Relaxed crystal structures

Gd2Pt2Cd (P4/mbm), relaxed in r2SCAN:
{"group": "P4/mbm", "cell": {"a": 7.71, "c": 3.767}, "sites": [["Gd", "4g", 0.1691, 0.6691, 0], ["Pt", "4h", 0.3683, 0.8683, 0.5], ["Cd", "2b", 0, 0, 0.5]]}

V3W3Si2 (R32), relaxed in r2SCAN:
{"group": "R32", "cell": {"a": 6.776, "c": 8.291}, "sites": [["V", "9d", 0.252, 0, 0], ["W", "9e", 0.751, 0, 0.5], ["Si", "6c", 0, 0, 0.2426]]}
